Relaxed structures from a DFT study of OH adsorbed on Mo(110) precovered with 10.7 O per nm²

They can include metastable forms and reference structures, such as a clean host or a free molecule. Learned potentials proposed many of the starting structures, and made any amorphous part.

A slab (HMo64O13), relaxed in rev-vdW-DF2 with the first 32 atoms held:
78
Lattice="10.9074 0 0 -3.6358 10.2836 0 0 0 22.5" pbc="T T F"
Mo 0 0 6
Mo 2.727 0 6
Mo 5.454 0 6
Mo 8.181 0 6
Mo -0.909 2.571 6
Mo 1.818 2.571 6
Mo 4.545 2.571 6
Mo 7.272 2.571 6
Mo -1.818 5.142 6
Mo 0.909 5.142 6
Mo 3.636 5.142 6
Mo 6.363 5.142 6
Mo -2.727 7.713 6
Mo 0 7.713 6
Mo 2.727 7.713 6
Mo 5.454 7.713 6
Mo 0.909 1.285 8.226
Mo 3.636 1.285 8.226
Mo 6.363 1.285 8.226
Mo 9.089 1.285 8.226
Mo 0 3.856 8.226
Mo 2.727 3.856 8.226
Mo 5.454 3.856 8.226
Mo 8.181 3.856 8.226
Mo -0.909 6.427 8.226
Mo 1.818 6.427 8.226
Mo 4.545 6.427 8.226
Mo 7.272 6.427 8.226
Mo -1.818 8.998 8.226
Mo 0.909 8.998 8.226
Mo 3.636 8.998 8.226
Mo 6.363 8.998 8.226
Mo 7.351 2.587 10.442
Mo 5.415 7.695 10.441
Mo 8.149 7.704 10.434
Mo -3.591 10.246 10.438
Mo -0.836 2.541 10.492
Mo 1.878 2.554 10.468
Mo 4.605 2.576 10.453
Mo -1.796 5.146 10.473
Mo 0.918 5.129 10.459
Mo 3.634 5.138 10.465
Mo 6.377 5.136 10.464
Mo -0.02 7.719 10.492
Mo 2.707 7.728 10.534
Mo 4.587 10.25 10.469
Mo -0.866 10.253 10.453
Mo 1.869 10.273 10.485
Mo 9.395 1.184 12.649
Mo 7.224 6.32 12.641
Mo 1.319 1.294 12.656
Mo 4.028 1.339 12.666
Mo 6.765 1.365 12.657
Mo 0.133 3.772 12.735
Mo 2.867 3.81 12.741
Mo 5.582 3.804 12.719
Mo 8.334 3.792 12.722
Mo 1.733 6.314 12.703
Mo 4.474 6.311 12.691
Mo -1.014 6.356 12.669
Mo 6.116 8.78 12.675
Mo -2.154 8.921 12.676
Mo 0.548 8.954 12.849
Mo 3.275 9.088 12.892
O 7.25 10.231 13.628
O 5.524 0.132 13.727
O -0.857 10.194 13.669
O 4.675 8.05 13.849
O 9.642 2.773 13.879
O 1.479 2.859 13.928
O 6.942 2.897 13.931
O 0.296 5.465 13.888
O 3.079 5.463 13.931
O 8.536 5.48 13.895
O 1.852 7.946 13.893
O 4.214 2.894 13.951
O 5.825 5.49 14.072
H 5.77 5.455 15.048

A slab (HMo64O13), relaxed in rev-vdW-DF2 with the first 32 atoms held:
78
Lattice="10.9074 0 0 -3.6358 10.2836 0 0 0 22.5" pbc="T T F"
Mo 0 0 6
Mo 2.727 0 6
Mo 5.454 0 6
Mo 8.181 0 6
Mo -0.909 2.571 6
Mo 1.818 2.571 6
Mo 4.545 2.571 6
Mo 7.272 2.571 6
Mo -1.818 5.142 6
Mo 0.909 5.142 6
Mo 3.636 5.142 6
Mo 6.363 5.142 6
Mo -2.727 7.713 6
Mo 0 7.713 6
Mo 2.727 7.713 6
Mo 5.454 7.713 6
Mo 0.909 1.285 8.226
Mo 3.636 1.285 8.226
Mo 6.363 1.285 8.226
Mo 9.089 1.285 8.226
Mo 0 3.856 8.226
Mo 2.727 3.856 8.226
Mo 5.454 3.856 8.226
Mo 8.181 3.856 8.226
Mo -0.909 6.427 8.226
Mo 1.818 6.427 8.226
Mo 4.545 6.427 8.226
Mo 7.272 6.427 8.226
Mo -1.818 8.998 8.226
Mo 0.909 8.998 8.226
Mo 3.636 8.998 8.226
Mo 6.363 8.998 8.226
Mo 7.28 2.558 10.414
Mo -1.775 5.154 10.446
Mo 1.81 10.264 10.431
Mo 8.179 0.009 10.48
Mo 1.865 2.534 10.485
Mo 4.585 2.531 10.459
Mo -0.898 2.556 10.487
Mo 0.974 5.122 10.481
Mo 3.71 5.1 10.51
Mo 6.41 5.136 10.461
Mo -2.73 7.723 10.469
Mo 0.018 7.702 10.473
Mo 2.768 7.7 10.495
Mo 5.474 7.705 10.481
Mo -0.931 10.264 10.454
Mo 7.271 10.277 10.473
Mo 8.982 1.327 12.639
Mo 0.217 3.87 12.642
Mo 3.581 1.026 12.691
Mo 6.2 1.19 12.651
Mo 0.847 1.269 12.747
Mo 3.021 3.712 12.73
Mo 5.814 3.853 12.656
Mo 8.471 3.978 12.678
Mo 1.963 6.301 12.733
Mo -0.782 6.406 12.724
Mo 7.405 6.431 12.726
Mo -1.828 8.911 12.731
Mo 0.896 8.87 12.658
Mo 3.574 8.93 12.671
Mo 6.304 8.99 12.745
Mo 4.672 6.329 12.761
O 4.603 2.5 13.697
O 7.466 2.468 13.659
O 2.194 0.279 13.916
O 10.25 0.427 13.868
O 1.457 2.899 13.851
O 0.53 5.441 13.898
O 3.288 5.354 13.924
O 8.739 5.494 13.945
O -0.456 8.039 13.922
O 2.222 7.995 13.876
O 4.89 8.03 13.895
O 7.647 8.061 13.939
O 5.997 5.467 14.137
H 5.91 5.595 15.104

A slab (HMo64O13), relaxed in rev-vdW-DF2 with the first 32 atoms held:
78
Lattice="10.9074 0 0 -3.6358 10.2836 0 0 0 22.5" pbc="T T F"
Mo 0 0 6
Mo 2.727 0 6
Mo 5.454 0 6
Mo 8.181 0 6
Mo -0.909 2.571 6
Mo 1.818 2.571 6
Mo 4.545 2.571 6
Mo 7.272 2.571 6
Mo -1.818 5.142 6
Mo 0.909 5.142 6
Mo 3.636 5.142 6
Mo 6.363 5.142 6
Mo -2.727 7.713 6
Mo 0 7.713 6
Mo 2.727 7.713 6
Mo 5.454 7.713 6
Mo 0.909 1.285 8.226
Mo 3.636 1.285 8.226
Mo 6.363 1.285 8.226
Mo 9.089 1.285 8.226
Mo 0 3.856 8.226
Mo 2.727 3.856 8.226
Mo 5.454 3.856 8.226
Mo 8.181 3.856 8.226
Mo -0.909 6.427 8.226
Mo 1.818 6.427 8.226
Mo 4.545 6.427 8.226
Mo 7.272 6.427 8.226
Mo -1.818 8.998 8.226
Mo 0.909 8.998 8.226
Mo 3.636 8.998 8.226
Mo 6.363 8.998 8.226
Mo 1.812 2.564 10.444
Mo 7.27 10.27 10.428
Mo 2.734 0.007 10.468
Mo -0.881 2.525 10.456
Mo 7.311 2.538 10.474
Mo 4.547 2.559 10.489
Mo -1.754 5.102 10.495
Mo 0.95 5.131 10.475
Mo 3.671 5.145 10.46
Mo 6.422 5.121 10.481
Mo -2.693 7.713 10.486
Mo 0.022 7.705 10.478
Mo 2.732 7.714 10.469
Mo 5.474 7.695 10.476
Mo 1.825 10.27 10.463
Mo 4.527 10.265 10.453
Mo 3.58 1.285 12.623
Mo 5.646 3.863 12.627
Mo 9.063 1.032 12.674
Mo 0.804 1.208 12.661
Mo 6.332 1.271 12.725
Mo 8.44 3.737 12.741
Mo 0.279 3.916 12.691
Mo 3.003 3.936 12.736
Mo 7.422 6.297 12.709
Mo -0.791 6.36 12.744
Mo 1.96 6.427 12.722
Mo 4.657 6.417 12.75
Mo -1.883 8.944 12.666
Mo 3.646 8.914 12.719
Mo 6.361 8.885 12.651
Mo 0.866 8.988 12.748
O 2.166 2.342 13.718
O -0.76 2.457 13.686
O 6.897 2.91 13.847
O 7.657 0.291 13.9
O 4.84 0.416 13.872
O 8.732 5.379 13.918
O 0.564 5.464 13.927
O -0.556 8.049 13.881
O 5.003 8.043 13.927
O 7.671 8.002 13.874
O 2.209 8.067 13.93
O 3.28 5.482 13.959
O 5.953 5.468 14.08
H 5.911 5.535 15.055

A slab (HMo64O13), relaxed in rev-vdW-DF2 with the first 32 atoms held:
78
Lattice="10.9074 0 0 -3.6358 10.2836 0 0 0 22.5" pbc="T T F"
Mo 0 0 6
Mo 2.727 0 6
Mo 5.454 0 6
Mo 8.181 0 6
Mo -0.909 2.571 6
Mo 1.818 2.571 6
Mo 4.545 2.571 6
Mo 7.272 2.571 6
Mo -1.818 5.142 6
Mo 0.909 5.142 6
Mo 3.636 5.142 6
Mo 6.363 5.142 6
Mo -2.727 7.713 6
Mo 0 7.713 6
Mo 2.727 7.713 6
Mo 5.454 7.713 6
Mo 0.909 1.285 8.226
Mo 3.636 1.285 8.226
Mo 6.363 1.285 8.226
Mo 9.089 1.285 8.226
Mo 0 3.856 8.226
Mo 2.727 3.856 8.226
Mo 5.454 3.856 8.226
Mo 8.181 3.856 8.226
Mo -0.909 6.427 8.226
Mo 1.818 6.427 8.226
Mo 4.545 6.427 8.226
Mo 7.272 6.427 8.226
Mo -1.818 8.998 8.226
Mo 0.909 8.998 8.226
Mo 3.636 8.998 8.226
Mo 6.363 8.998 8.226
Mo 4.577 2.573 10.448
Mo 8.175 7.695 10.431
Mo -0.911 10.273 10.432
Mo -0.845 2.532 10.507
Mo 7.33 2.549 10.481
Mo 1.861 2.562 10.475
Mo -1.786 5.133 10.483
Mo 0.927 5.134 10.478
Mo 3.639 5.147 10.475
Mo 6.379 5.127 10.466
Mo 0.003 7.721 10.473
Mo 2.735 7.697 10.465
Mo 5.434 7.69 10.456
Mo -3.599 10.237 10.455
Mo 4.591 10.246 10.483
Mo 1.823 10.266 10.485
Mo 6.561 1.303 12.641
Mo 7.274 6.297 12.634
Mo 0.841 9.019 12.626
Mo 9.383 1.156 12.73
Mo 1.221 1.338 12.691
Mo 3.931 1.393 12.723
Mo 8.303 3.743 12.733
Mo 0.122 3.783 12.747
Mo 5.581 3.817 12.718
Mo 2.857 3.862 12.73
Mo 4.534 6.349 12.739
Mo -0.973 6.373 12.66
Mo 1.776 6.412 12.74
Mo 6.33 8.731 12.676
Mo -1.946 8.932 12.663
Mo 3.604 8.986 12.736
O -0.602 10.104 13.691
O -3.522 10.191 13.686
O 7.816 0.334 13.839
O 9.637 2.802 13.912
O 1.469 2.886 13.941
O 6.877 2.858 13.91
O 8.583 5.45 13.873
O 0.349 5.496 13.877
O 3.112 5.508 13.946
O 4.934 8.002 13.923
O 2.102 8.134 13.863
O 4.184 2.925 13.963
O 5.873 5.471 14.087
H 5.804 5.47 15.063

A slab (Mo64O12), relaxed in rev-vdW-DF2 with the first 32 atoms held:
76
Lattice="10.9074 0 0 -3.6358 10.2836 0 0 0 22.5" pbc="T T F"
Mo 0 0 6
Mo 2.727 0 6
Mo 5.454 0 6
Mo 8.181 0 6
Mo -0.909 2.571 6
Mo 1.818 2.571 6
Mo 4.545 2.571 6
Mo 7.272 2.571 6
Mo -1.818 5.142 6
Mo 0.909 5.142 6
Mo 3.636 5.142 6
Mo 6.363 5.142 6
Mo -2.727 7.713 6
Mo 0 7.713 6
Mo 2.727 7.713 6
Mo 5.454 7.713 6
Mo 0.909 1.285 8.226
Mo 3.636 1.285 8.226
Mo 6.363 1.285 8.226
Mo 9.089 1.285 8.226
Mo 0 3.856 8.226
Mo 2.727 3.856 8.226
Mo 5.454 3.856 8.226
Mo 8.181 3.856 8.226
Mo -0.909 6.427 8.226
Mo 1.818 6.427 8.226
Mo 4.545 6.427 8.226
Mo 7.272 6.427 8.226
Mo -1.818 8.998 8.226
Mo 0.909 8.998 8.226
Mo 3.636 8.998 8.226
Mo 6.363 8.998 8.226
Mo 0.028 7.701 10.45
Mo 5.438 7.708 10.442
Mo 8.174 7.716 10.449
Mo 2.723 0.003 10.492
Mo 7.315 2.539 10.501
Mo -0.879 2.556 10.485
Mo 1.827 2.564 10.473
Mo 4.551 2.57 10.486
Mo -1.79 5.135 10.48
Mo 0.924 5.129 10.475
Mo 3.636 5.141 10.459
Mo 6.38 5.129 10.451
Mo 2.769 7.68 10.462
Mo -3.621 10.254 10.451
Mo 1.825 10.266 10.48
Mo 4.586 10.251 10.481
Mo 6.452 1.246 12.644
Mo 7.28 6.401 12.554
Mo 0.97 8.938 12.571
Mo 1.002 1.321 12.691
Mo 9.259 1.262 12.729
Mo 0.054 3.795 12.739
Mo 2.802 3.826 12.701
Mo 5.504 3.816 12.654
Mo 4.596 6.312 12.698
Mo -0.935 6.403 12.658
Mo 1.795 6.393 12.743
Mo -1.732 8.97 12.661
Mo 3.678 8.97 12.737
Mo 8.194 3.832 12.752
Mo 6.45 8.893 12.755
Mo 3.828 1.26 12.855
O 7.798 0.346 13.842
O 8.505 5.546 13.847
O -0.315 9.896 13.843
O -3.137 9.967 13.828
O 1.413 2.84 13.909
O 4.153 2.896 13.906
O 6.771 2.881 13.869
O 9.529 2.883 13.921
O 0.352 5.498 13.885
O 3.177 5.465 13.896
O 5.105 7.94 13.867
O 2.227 8.074 13.864
